Relaxed structures from a DFT study of Sn at the coincidence interface of Rh(111) with O-terminated α-quartz SiO2(0001)

They can include metastable forms and reference structures, such as a clean host or a free molecule. Learned potentials proposed many of the starting structures, and made any amorphous part.

A periodic cell (O48Rh91Si20Sn), relaxed in r2SCAN with the first 25 atoms held:
160
Lattice="9.4058 2.3273 0 -6.7184 6.982 0 1.2485 0.1723 25.9086" pbc="T T T"
Si 6.759 2.801 22.11
Si -1.368 5.138 22.058
Si 3.538 5.823 22.062
Si 2.086 1.313 22.208
O 3.373 4.377 22.746
O -1.417 3.805 22.944
O 6.399 4.162 22.872
O -1.533 6.417 23.088
O -4.511 6.906 23.083
O 6.554 1.607 23.213
O 1.36 2.375 23.244
O 3.611 6.901 23.314
Rh -2.983 6.443 24.559
Rh 3.714 4.147 24.734
Rh -0.254 1.803 24.829
Rh 5.121 1.808 24.815
Rh 1.062 4.144 24.845
Rh 6.403 4.155 24.824
Rh -0.327 6.392 24.82
Rh 5.032 6.444 24.834
Rh 1.053 8.769 24.837
Rh 3.719 8.832 24.817
Rh 2.431 1.874 24.937
Rh -1.655 4.065 24.865
Rh 2.333 6.461 24.858
Rh 2.518 0.865 1.039
Rh 3.835 3.199 1.036
Rh 6.53 3.21 1.035
Rh -0.209 5.516 1.029
Rh 5.15 5.523 1.045
Rh 1.163 7.863 1.046
Rh -0.181 0.85 1.103
Rh -1.551 3.198 1.101
Rh 1.168 3.205 1.109
Rh -2.911 5.521 1.051
Rh 2.488 5.517 1.11
Rh -1.535 7.835 1.117
Rh 3.854 7.854 1.059
Rh 2.508 2.399 3.249
Rh 7.878 2.394 3.239
Rh -4.218 4.74 3.235
Rh -0.182 2.401 3.261
Rh 5.197 2.398 3.273
Rh -1.538 4.721 3.271
Rh 1.158 4.735 3.266
Rh 3.849 4.724 3.256
Rh 6.539 4.722 3.259
Rh -0.185 7.048 3.252
Rh -5.554 7.053 3.255
Rh -2.859 7.054 3.282
Rh 2.505 7.051 3.286
Rh 1.173 1.628 5.449
Rh -2.869 3.948 5.45
Rh -0.176 3.954 5.448
Rh 3.852 1.623 5.466
Rh 6.544 1.626 5.45
Rh 5.206 3.948 5.456
Rh 2.515 3.958 5.461
Rh 7.892 3.95 5.45
Rh -4.206 6.276 5.458
Rh -1.514 6.273 5.457
Rh 1.179 6.284 5.458
Rh 3.858 6.276 5.46
Rh 2.519 8.607 5.464
Rh 2.52 0.848 7.64
Rh -0.162 0.85 7.645
Rh 1.169 3.18 7.647
Rh 6.557 3.181 7.646
Rh -0.151 5.508 7.631
Rh 5.213 5.514 7.631
Rh 1.191 7.836 7.645
Rh -1.495 3.171 7.653
Rh 3.855 3.178 7.65
Rh -2.845 5.492 7.652
Rh 2.523 5.494 7.693
Rh -1.498 7.826 7.651
Rh 3.864 7.831 7.675
Rh -0.166 2.373 9.849
Rh 2.534 2.391 9.834
Rh 5.215 2.407 9.781
Rh -1.477 4.677 9.846
Rh -2.851 7.044 9.794
Rh -0.14 7.047 9.8
Rh 5.218 7.052 9.82
Rh 7.902 2.375 9.857
Rh 1.223 4.713 9.892
Rh 3.853 4.714 9.851
Rh 6.554 4.695 9.851
Rh -5.536 7.033 9.856
Rh 2.539 7.041 9.895
Rh 1.221 1.627 11.948
Rh 3.861 1.593 11.912
Rh -1.499 6.247 11.889
Rh 6.51 1.651 11.958
Rh -2.799 3.949 11.954
Rh 5.226 3.937 11.951
Rh -0.132 3.95 12.033
Rh 7.926 3.967 12.036
Rh 1.111 6.345 12.049
Rh 3.954 6.301 12.02
Rh -4.125 6.28 12.067
Rh 2.526 4.013 12.222
Sn 2.557 8.569 12.368
O 5.479 5.994 13.636
O 5.107 1.404 13.724
O 3.972 3.691 13.717
O 1.162 4.05 13.791
O 8.002 4.039 14.011
O 0.422 6.572 14.141
O -3.665 6.231 14.25
Rh -1.623 6.51 14.331
O 2.791 8.791 14.337
Si 4.448 2.546 14.752
Si -3.607 4.697 14.833
Si 1.178 5.313 14.843
Si 8.932 3.161 14.998
O -1.996 4.696 15.333
O 2.641 5.81 15.301
O 0.753 1.756 15.535
O 3.351 1.79 15.659
O 5.58 3.157 15.708
O 4.998 6.555 16.137
O 0.424 4.855 16.207
O 8.102 2.68 16.3
Si 1.996 1.55 16.522
Si 3.52 6.102 16.623
Si -1.076 4.624 16.726
Si 6.607 2.623 16.839
O -4.809 7.075 17.233
O -0.526 8.092 17.21
O -1.285 3.173 17.356
O 3.55 4.749 17.497
O 3.003 7.304 17.568
O 1.967 2.636 17.707
O -1.485 5.78 17.783
O 6.513 3.555 18.148
Si 3.738 8.543 18.316
Si 2.644 3.856 18.496
Si -0.979 7.177 18.461
Si 7.275 4.898 18.606
O 9.273 2.397 19.028
O 6.169 5.979 18.989
O 1.439 4.703 19.14
O -2.188 7.89 19.263
O 0.269 6.975 19.468
O 4.73 8.05 19.49
O 3.595 3.333 19.676
O -1.126 2.313 19.846
Si 5.666 6.937 20.174
Si 9.096 3.326 20.337
Si 1.049 5.798 20.256
Si 4.365 2.102 20.36
O 5.822 2.582 20.821
O 1.169 1.317 20.881
O -2.493 5.311 20.911
O 2.355 6.304 21.049
O 4.895 6.014 21.228
O 0.072 5.163 21.351
O 8.281 2.658 21.557
O 3.573 1.617 21.677

A periodic cell (O48Rh91Si20Sn), relaxed in r2SCAN with the first 25 atoms held:
160
Lattice="9.4058 2.3273 0 -6.7184 6.982 0 1.2485 0.1723 25.9086" pbc="T T T"
Si 6.759 2.801 22.11
Si -1.368 5.138 22.058
Si 3.538 5.823 22.062
Si 2.086 1.313 22.208
O 3.373 4.377 22.746
O -1.417 3.805 22.944
O 6.399 4.162 22.872
O -1.533 6.417 23.088
O -4.511 6.906 23.083
O 6.554 1.607 23.213
O 1.36 2.375 23.244
O 3.611 6.901 23.314
Rh -2.983 6.443 24.559
Rh 3.714 4.147 24.734
Rh -0.254 1.803 24.829
Rh 5.121 1.808 24.815
Rh 1.062 4.144 24.845
Rh 6.403 4.155 24.824
Rh -0.327 6.392 24.82
Rh 5.032 6.444 24.834
Rh 1.053 8.769 24.837
Rh 3.719 8.832 24.817
Rh 2.431 1.874 24.937
Rh -1.655 4.065 24.865
Rh 2.333 6.461 24.858
Rh 2.509 0.875 1.046
Rh 3.826 3.206 1.036
Rh 6.521 3.216 1.039
Rh -0.217 5.523 1.028
Rh 5.14 5.532 1.044
Rh 1.154 7.871 1.048
Rh -0.19 0.859 1.103
Rh -1.561 3.206 1.103
Rh 1.159 3.214 1.109
Rh -2.922 5.529 1.051
Rh 2.479 5.526 1.111
Rh -1.544 7.842 1.115
Rh 3.844 7.863 1.059
Rh 7.859 2.411 3.243
Rh -4.238 4.756 3.236
Rh -0.201 2.417 3.263
Rh 2.488 2.415 3.253
Rh 5.18 2.413 3.272
Rh -1.557 4.737 3.272
Rh 3.83 4.74 3.253
Rh 6.52 4.738 3.259
Rh 1.138 4.752 3.266
Rh -5.574 7.068 3.258
Rh -2.879 7.069 3.286
Rh -0.205 7.064 3.253
Rh 2.483 7.065 3.288
Rh -2.895 3.972 5.449
Rh -0.201 3.981 5.449
Rh 6.512 1.648 5.461
Rh 1.147 1.652 5.454
Rh 3.83 1.652 5.464
Rh 2.486 3.976 5.456
Rh 5.172 3.98 5.451
Rh 7.867 3.97 5.458
Rh -4.235 6.301 5.465
Rh -1.541 6.297 5.459
Rh 1.151 6.307 5.463
Rh 3.826 6.301 5.46
Rh 2.487 8.63 5.461
Rh -0.207 0.888 7.638
Rh -1.536 3.21 7.647
Rh 6.524 3.21 7.645
Rh -0.187 5.539 7.641
Rh 5.178 5.534 7.622
Rh -1.532 7.86 7.647
Rh 2.477 0.876 7.65
Rh 1.138 3.216 7.657
Rh 3.819 3.206 7.658
Rh -2.881 5.524 7.654
Rh 2.487 5.532 7.702
Rh 1.16 7.863 7.658
Rh 3.826 7.859 7.674
Rh -0.219 2.419 9.833
Rh 5.18 2.442 9.787
Rh 6.507 4.733 9.842
Rh 3.813 4.754 9.845
Rh -5.582 7.085 9.832
Rh -2.897 7.075 9.799
Rh -0.201 7.081 9.81
Rh 5.173 7.095 9.811
Rh 2.496 2.421 9.85
Rh 7.846 2.412 9.88
Rh -1.53 4.719 9.855
Rh 1.175 4.755 9.907
Rh 2.494 7.08 9.935
Rh 3.829 1.641 11.934
Rh -2.852 3.964 11.948
Rh 5.178 4.009 11.948
Rh -1.554 6.254 11.917
Rh 1.157 1.705 11.953
Rh 6.473 1.692 11.983
Rh -0.185 4.016 12.044
Rh 7.867 3.997 12.021
Rh 3.866 6.388 12.04
Rh 2.459 8.667 12.035
Rh 1.095 6.416 12.074
Rh 2.484 4.05 12.2
Sn -4.255 6.393 12.423
O 5.124 1.403 13.749
O 3.958 3.681 13.713
O 5.534 6.007 13.701
O 1.152 4.082 13.798
O 7.994 4.08 13.981
O 2.792 8.813 14.002
O 0.442 6.606 14.153
Rh -1.587 6.511 14.395
O -3.659 6.199 14.509
Si 4.457 2.557 14.759
Si 8.943 3.095 14.838
Si 1.223 5.347 14.839
Si -3.523 4.614 14.954
O 2.701 5.839 15.27
O 0.783 1.63 15.442
O -1.903 4.659 15.375
O 3.361 1.816 15.679
O 5.606 3.162 15.702
O 8.132 2.522 16.125
O 0.508 4.893 16.232
O 5.077 6.428 16.234
Si 1.987 1.512 16.493
Si 3.549 6.051 16.632
Si 6.672 2.576 16.77
Si -0.98 4.616 16.763
O -4.789 7.049 17.231
O -0.513 8.069 17.187
O -1.179 3.163 17.384
O 3.501 4.688 17.478
O 3.032 7.27 17.552
O 1.881 2.608 17.671
O -1.438 5.76 17.81
O 6.654 3.511 18.079
Si 3.764 8.507 18.308
Si 2.59 3.802 18.478
Si -0.945 7.174 18.46
Si 7.343 4.867 18.596
O 9.295 2.354 19.025
O 6.204 5.91 18.994
O 1.413 4.667 19.151
O -2.155 7.868 19.273
O 0.313 6.983 19.455
O 4.763 7.999 19.464
O 3.56 3.273 19.639
O -1.09 2.281 19.857
Si 5.689 6.888 20.162
Si 9.11 3.282 20.337
Si 1.057 5.79 20.253
Si 4.367 2.087 20.357
O 5.814 2.603 20.817
O 1.18 1.28 20.879
O -2.483 5.284 20.9
O 2.368 6.295 21.033
O 4.899 5.993 21.225
O 0.075 5.183 21.358
O 8.279 2.628 21.553
O 3.576 1.613 21.679

A periodic cell (O48Rh91Si20Sn), relaxed in r2SCAN with the first 25 atoms held:
160
Lattice="9.4058 2.3273 0 -6.7184 6.982 0 1.2485 0.1723 25.9086" pbc="T T T"
Si 6.759 2.801 22.11
Si -1.368 5.138 22.058
Si 3.538 5.823 22.062
Si 2.086 1.313 22.208
O 3.373 4.377 22.746
O -1.417 3.805 22.944
O 6.399 4.162 22.872
O -1.533 6.417 23.088
O -4.511 6.906 23.083
O 6.554 1.607 23.213
O 1.36 2.375 23.244
O 3.611 6.901 23.314
Rh -2.983 6.443 24.559
Rh 3.714 4.147 24.734
Rh -0.254 1.803 24.829
Rh 5.121 1.808 24.815
Rh 1.062 4.144 24.845
Rh 6.403 4.155 24.824
Rh -0.327 6.392 24.82
Rh 5.032 6.444 24.834
Rh 1.053 8.769 24.837
Rh 3.719 8.832 24.817
Rh 2.431 1.874 24.937
Rh -1.655 4.065 24.865
Rh 2.333 6.461 24.858
Rh 2.509 0.87 1.041
Rh 3.827 3.201 1.033
Rh 6.522 3.212 1.036
Rh -0.216 5.519 1.028
Rh 5.145 5.528 1.044
Rh 1.156 7.867 1.044
Rh -0.191 0.855 1.102
Rh -1.561 3.203 1.105
Rh 1.157 3.208 1.109
Rh -2.92 5.524 1.051
Rh 2.481 5.52 1.11
Rh -1.545 7.837 1.114
Rh 3.846 7.859 1.059
Rh 7.86 2.402 3.238
Rh -4.236 4.747 3.238
Rh 3.831 4.73 3.249
Rh -0.205 7.053 3.248
Rh -0.198 2.409 3.265
Rh 2.49 2.407 3.253
Rh 5.18 2.403 3.268
Rh -1.554 4.728 3.276
Rh 1.142 4.743 3.261
Rh 6.519 4.728 3.262
Rh -5.572 7.061 3.252
Rh -2.878 7.06 3.281
Rh 2.484 7.058 3.283
Rh 5.172 3.959 5.445
Rh 1.147 1.635 5.456
Rh 3.83 1.632 5.465
Rh 6.517 1.638 5.451
Rh -2.898 3.956 5.455
Rh -0.203 3.962 5.451
Rh 2.486 3.959 5.455
Rh 7.865 3.958 5.45
Rh -4.234 6.294 5.461
Rh -1.539 6.281 5.464
Rh 1.15 6.297 5.452
Rh 3.829 6.291 5.455
Rh 2.489 8.62 5.455
Rh -0.199 0.862 7.649
Rh -2.88 5.509 7.642
Rh -0.186 5.53 7.626
Rh 5.176 5.521 7.619
Rh 1.153 7.846 7.645
Rh 2.477 0.859 7.659
Rh -1.531 3.182 7.657
Rh 1.138 3.199 7.654
Rh 3.826 3.191 7.651
Rh 6.525 3.184 7.654
Rh 2.484 5.508 7.667
Rh -1.542 7.849 7.659
Rh 3.819 7.835 7.667
Rh 5.166 2.433 9.811
Rh -1.525 4.709 9.839
Rh 3.812 4.737 9.823
Rh 6.536 4.735 9.794
Rh -5.558 7.043 9.836
Rh -2.895 7.051 9.8
Rh -0.196 7.07 9.806
Rh 5.179 7.066 9.8
Rh -0.181 2.412 9.86
Rh 2.472 2.408 9.879
Rh 7.867 2.407 9.875
Rh 1.165 4.746 9.862
Rh 2.499 7.051 9.928
Rh 3.861 1.633 11.929
Rh -2.876 3.969 11.916
Rh 5.227 3.969 11.926
Rh -1.545 6.261 11.9
Rh 1.136 1.58 12.02
Rh 6.494 1.701 11.985
Rh -0.177 4.004 12.014
Rh 7.864 4.026 12.038
Rh 3.839 6.3 12.032
Rh 1.101 6.422 12.047
Rh 2.49 8.621 12.027
Rh -4.202 6.293 12.056
Sn 2.538 3.943 12.569
O 5.427 5.901 13.609
O 9.834 2.53 13.708
O 4.846 1.475 13.758
O 0.939 4.274 13.928
O 7.958 4.339 14.017
O -3.796 6.136 14.225
O 0.248 6.806 14.182
O 3.573 3.731 14.321
Rh -1.789 6.566 14.33
Si 8.995 3.4 14.816
Si 5.736 6.934 14.818
Si 1.006 5.571 14.917
Si 4.324 2.506 14.98
O 2.483 6.098 15.308
O -2.071 4.729 15.352
O 0.766 1.845 15.631
O 5.64 3.025 15.726
O 8.207 2.481 15.917
O 3.412 1.59 15.96
O 4.927 6.45 16.115
O 0.328 5.099 16.311
Si 3.435 6.045 16.608
Si 1.95 1.475 16.658
Si 6.799 2.493 16.707
Si -1.163 4.729 16.759
O -4.949 6.96 17.231
O -0.32 7.996 17.209
O 3.375 4.6 17.325
O -1.256 3.259 17.363
O 3.004 7.141 17.711
O -1.635 5.851 17.826
O 1.885 2.503 17.897
O 6.801 3.462 17.997
Si 3.714 8.426 18.381
Si 2.574 3.82 18.504
Si -0.978 7.211 18.462
Si 7.35 4.856 18.566
O 6.15 5.817 19.01
O 9.253 2.276 19.096
O 1.403 4.712 19.144
O 4.544 1.041 19.184
O 0.197 6.955 19.54
O 4.793 7.991 19.491
O 3.611 3.434 19.674
O -1.061 2.282 19.814
Si 5.703 6.853 20.164
Si 4.362 2.173 20.34
Si 9.107 3.284 20.348
Si 1.037 5.794 20.282
O 5.828 2.623 20.81
O 1.178 1.278 20.88
O -2.441 5.251 20.859
O 2.37 6.305 21.032
O 4.916 6.001 21.261
O 0.106 5.155 21.415
O 3.563 1.64 21.64
O 8.285 2.659 21.582

A periodic cell (O48Rh91Si20Sn), relaxed in r2SCAN with the first 25 atoms held:
160
Lattice="9.4058 2.3273 0 -6.7184 6.982 0 1.2485 0.1723 25.9086" pbc="T T T"
Si 6.759 2.801 22.11
Si -1.368 5.138 22.058
Si 3.538 5.823 22.062
Si 2.086 1.313 22.208
O 3.373 4.377 22.746
O -1.417 3.805 22.944
O 6.399 4.162 22.872
O -1.533 6.417 23.088
O -4.511 6.906 23.083
O 6.554 1.607 23.213
O 1.36 2.375 23.244
O 3.611 6.901 23.314
Rh -2.983 6.443 24.559
Rh 3.714 4.147 24.734
Rh -0.254 1.803 24.829
Rh 5.121 1.808 24.815
Rh 1.062 4.144 24.845
Rh 6.403 4.155 24.824
Rh -0.327 6.392 24.82
Rh 5.032 6.444 24.834
Rh 1.053 8.769 24.837
Rh 3.719 8.832 24.817
Rh 2.431 1.874 24.937
Rh -1.655 4.065 24.865
Rh 2.333 6.461 24.858
Rh 2.505 0.865 1.045
Rh 3.822 3.197 1.034
Rh 6.516 3.209 1.037
Rh -0.221 5.515 1.031
Rh 5.138 5.526 1.048
Rh 1.151 7.863 1.047
Rh -0.197 0.851 1.101
Rh -1.566 3.199 1.103
Rh 1.153 3.203 1.113
Rh -2.925 5.522 1.05
Rh 2.475 5.514 1.109
Rh -1.549 7.833 1.116
Rh 3.84 7.854 1.065
Rh 7.854 2.393 3.24
Rh -4.247 4.739 3.246
Rh -0.206 2.401 3.266
Rh 2.483 2.4 3.257
Rh 5.173 2.396 3.27
Rh -1.564 4.718 3.276
Rh 1.132 4.736 3.27
Rh 3.823 4.723 3.25
Rh 6.512 4.718 3.264
Rh -0.213 7.046 3.252
Rh -5.581 7.055 3.256
Rh -2.887 7.051 3.288
Rh 2.478 7.051 3.288
Rh 7.852 3.947 5.448
Rh 1.141 1.626 5.463
Rh 3.82 1.623 5.47
Rh 6.505 1.625 5.455
Rh -2.907 3.945 5.451
Rh 2.476 3.947 5.459
Rh 5.16 3.95 5.453
Rh -0.209 3.952 5.46
Rh -4.238 6.275 5.472
Rh -1.551 6.275 5.46
Rh 1.139 6.283 5.459
Rh 3.813 6.274 5.471
Rh 2.479 8.61 5.463
Rh -0.217 0.839 7.635
Rh -1.546 3.162 7.643
Rh -2.909 5.495 7.643
Rh -0.199 5.505 7.638
Rh 5.16 5.501 7.64
Rh 2.457 0.859 7.67
Rh 1.121 3.187 7.682
Rh 3.806 3.179 7.659
Rh 6.512 3.167 7.66
Rh 2.475 5.496 7.678
Rh -1.554 7.825 7.663
Rh 1.137 7.824 7.653
Rh 3.803 7.828 7.669
Rh -0.217 2.382 9.837
Rh 5.146 2.404 9.795
Rh -1.571 4.698 9.796
Rh 6.491 4.702 9.834
Rh -5.587 7.03 9.84
Rh -2.914 7.032 9.803
Rh -0.209 7.033 9.812
Rh 5.141 7.052 9.808
Rh 2.439 2.381 9.915
Rh 7.838 2.381 9.879
Rh 1.137 4.713 9.945
Rh 3.774 4.719 9.859
Rh 2.471 7.043 9.935
Rh 3.83 1.577 11.921
Rh -2.934 3.94 11.922
Rh -1.539 6.227 11.915
Rh 1.163 1.522 12.048
Rh 6.47 1.661 11.989
Rh 5.167 3.953 11.951
Rh 7.786 3.966 12.025
Rh 3.83 6.332 12.037
Rh 2.478 8.627 12.029
Rh -4.18 6.259 12.073
Rh 1.116 6.423 12.076
Rh 2.509 3.975 12.195
Sn -0.219 3.906 12.29
O 5.035 1.425 13.716
O 9.83 2.542 13.726
O 3.935 3.735 13.726
O 5.453 6.011 13.67
O 1.144 4.119 13.953
O 7.922 4.351 14.028
O 0.419 6.667 14.164
O -3.669 6.229 14.29
Rh -1.642 6.558 14.371
Si 4.389 2.573 14.749
Si 8.935 3.384 14.814
Si -3.573 4.693 14.859
Si 1.191 5.445 14.909
O 2.676 5.943 15.294
O -1.951 4.73 15.352
O 3.256 1.851 15.637
O 0.628 1.857 15.691
O 5.56 3.121 15.696
O 8.109 2.438 15.858
O 5.055 6.544 16.181
O 0.454 5.043 16.302
Si 1.946 1.59 16.562
Si 3.561 6.109 16.634
Si 6.718 2.545 16.667
Si -1.05 4.72 16.762
O -4.822 7.084 17.206
O -0.433 8.057 17.171
O -1.197 3.266 17.387
O 3.531 4.724 17.454
O 3.035 7.291 17.592
O 1.973 2.623 17.791
O -1.542 5.843 17.818
O 6.783 3.507 17.958
Si 3.781 8.533 18.315
Si 2.638 3.887 18.515
Si -0.969 7.233 18.456
Si 7.355 4.88 18.561
O 9.308 2.367 19.034
O 6.163 5.854 18.991
O 1.437 4.756 19.133
O -2.18 7.998 19.205
O 4.81 8.022 19.443
O 0.243 7.01 19.501
O 3.599 3.417 19.712
O -1.09 2.292 19.832
Si 5.697 6.879 20.147
Si 9.108 3.302 20.337
Si 1.042 5.83 20.269
Si 4.361 2.156 20.357
O 5.827 2.614 20.811
O 1.177 1.297 20.881
O -2.462 5.265 20.876
O 2.357 6.325 21.054
O 4.893 6.014 21.224
O 0.083 5.176 21.369
O 8.28 2.646 21.553
O 3.57 1.624 21.658

A periodic cell (O48Rh91Si20Sn), relaxed in r2SCAN with the first 25 atoms held:
160
Lattice="9.4058 2.3273 0 -6.7184 6.982 0 1.2485 0.1723 25.9086" pbc="T T T"
Si 6.759 2.801 22.11
Si -1.368 5.138 22.058
Si 3.538 5.823 22.062
Si 2.086 1.313 22.208
O 3.373 4.377 22.746
O -1.417 3.805 22.944
O 6.399 4.162 22.872
O -1.533 6.417 23.088
O -4.511 6.906 23.083
O 6.554 1.607 23.213
O 1.36 2.375 23.244
O 3.611 6.901 23.314
Rh -2.983 6.443 24.559
Rh 3.714 4.147 24.734
Rh -0.254 1.803 24.829
Rh 5.121 1.808 24.815
Rh 1.062 4.144 24.845
Rh 6.403 4.155 24.824
Rh -0.327 6.392 24.82
Rh 5.032 6.444 24.834
Rh 1.053 8.769 24.837
Rh 3.719 8.832 24.817
Rh 2.431 1.874 24.937
Rh -1.655 4.065 24.865
Rh 2.333 6.461 24.858
Rh 2.503 0.872 1.045
Rh 3.819 3.204 1.035
Rh 6.514 3.213 1.038
Rh -0.222 5.52 1.03
Rh 5.138 5.531 1.046
Rh 1.149 7.867 1.045
Rh -0.198 0.855 1.104
Rh -1.568 3.203 1.105
Rh 1.151 3.208 1.109
Rh -2.926 5.526 1.051
Rh 2.474 5.522 1.113
Rh -1.552 7.839 1.115
Rh 3.839 7.859 1.061
Rh 7.849 2.404 3.24
Rh -4.249 4.748 3.24
Rh -0.211 2.411 3.265
Rh 2.478 2.41 3.256
Rh 5.169 2.405 3.271
Rh -1.569 4.728 3.275
Rh 1.127 4.745 3.267
Rh 3.817 4.733 3.254
Rh 6.506 4.729 3.267
Rh -5.585 7.063 3.256
Rh -2.892 7.062 3.284
Rh -0.218 7.056 3.251
Rh 2.471 7.059 3.288
Rh 5.151 3.963 5.449
Rh 1.131 1.637 5.459
Rh 3.811 1.635 5.469
Rh 6.498 1.639 5.452
Rh -2.913 3.961 5.455
Rh -0.22 3.969 5.452
Rh 2.463 3.96 5.461
Rh 7.847 3.961 5.458
Rh -4.251 6.294 5.464
Rh -1.561 6.287 5.461
Rh 1.134 6.302 5.465
Rh 3.815 6.29 5.466
Rh 2.474 8.62 5.458
Rh -0.223 0.869 7.649
Rh -0.21 5.52 7.634
Rh 5.147 5.528 7.624
Rh 1.129 7.842 7.643
Rh 2.451 0.87 7.673
Rh -1.555 3.184 7.656
Rh 1.122 3.203 7.657
Rh 3.802 3.196 7.658
Rh 6.501 3.187 7.654
Rh -2.905 5.511 7.654
Rh 2.458 5.513 7.681
Rh -1.565 7.844 7.659
Rh 3.795 7.85 7.674
Rh 5.142 2.431 9.795
Rh 7.826 2.397 9.845
Rh -1.549 4.695 9.848
Rh 3.765 4.749 9.833
Rh 6.468 4.731 9.813
Rh -2.92 7.056 9.804
Rh -0.216 7.062 9.802
Rh 5.139 7.07 9.804
Rh -0.228 2.398 9.852
Rh 2.434 2.41 9.915
Rh 1.147 4.747 9.895
Rh -5.601 7.057 9.855
Rh 2.463 7.068 9.943
Rh 3.814 1.609 11.923
Rh -2.91 4.012 11.929
Rh 5.062 3.967 11.946
Rh -1.581 6.258 11.901
Rh 1.145 1.552 12.046
Rh 6.439 1.695 11.979
Rh -0.194 4.026 12.024
Rh 3.838 6.34 12.031
Rh 2.475 8.62 12.046
Rh -4.223 6.311 12.077
Rh 1.072 6.426 12.074
Rh 2.421 4.01 12.246
Sn 7.758 4.033 12.28
O 5.405 6.043 13.639
O 5.008 1.424 13.707
O 9.766 2.56 13.773
O 3.899 3.732 13.784
O 1.083 4.116 13.815
O 0.363 6.649 14.141
O 7.906 4.36 14.271
O -3.725 6.252 14.282
Rh -1.689 6.546 14.341
Si 4.408 2.566 14.775
Si -3.639 4.713 14.848
Si 1.13 5.396 14.843
Si 8.972 3.375 14.952
O 2.597 5.914 15.281
O -2.031 4.744 15.355
O 3.33 1.822 15.719
O 0.712 1.854 15.743
O 5.631 3.084 15.673
O 8.185 2.407 16.002
O 4.979 6.533 16.148
O 0.4 4.946 16.224
Si 2.011 1.546 16.623
Si 3.494 6.082 16.614
Si 6.735 2.511 16.708
Si -1.096 4.676 16.736
O -4.803 7.024 17.223
O -0.443 8.02 17.175
O -1.256 3.218 17.352
O 3.492 4.686 17.419
O 3.004 7.252 17.608
O -1.53 5.799 17.821
O 2.01 2.551 17.873
O 6.735 3.471 18.002
Si 3.764 8.492 18.325
Si 2.649 3.863 18.531
Si -0.976 7.197 18.459
Si 7.33 4.854 18.563
O 9.305 2.352 19.036
O 6.151 5.842 18.998
O 1.442 4.73 19.139
O -2.181 7.976 19.209
O 0.24 6.985 19.501
O 4.785 7.993 19.463
O 3.641 3.431 19.717
O -1.086 2.285 19.816
Si 5.696 6.866 20.157
Si 9.11 3.297 20.333
Si 1.046 5.811 20.27
Si 4.37 2.145 20.354
O 5.838 2.592 20.81
O 1.177 1.295 20.881
O -2.457 5.26 20.87
O 2.364 6.317 21.044
O 4.905 6.005 21.244
O 0.089 5.169 21.378
O 8.283 2.652 21.556
O 3.569 1.625 21.654
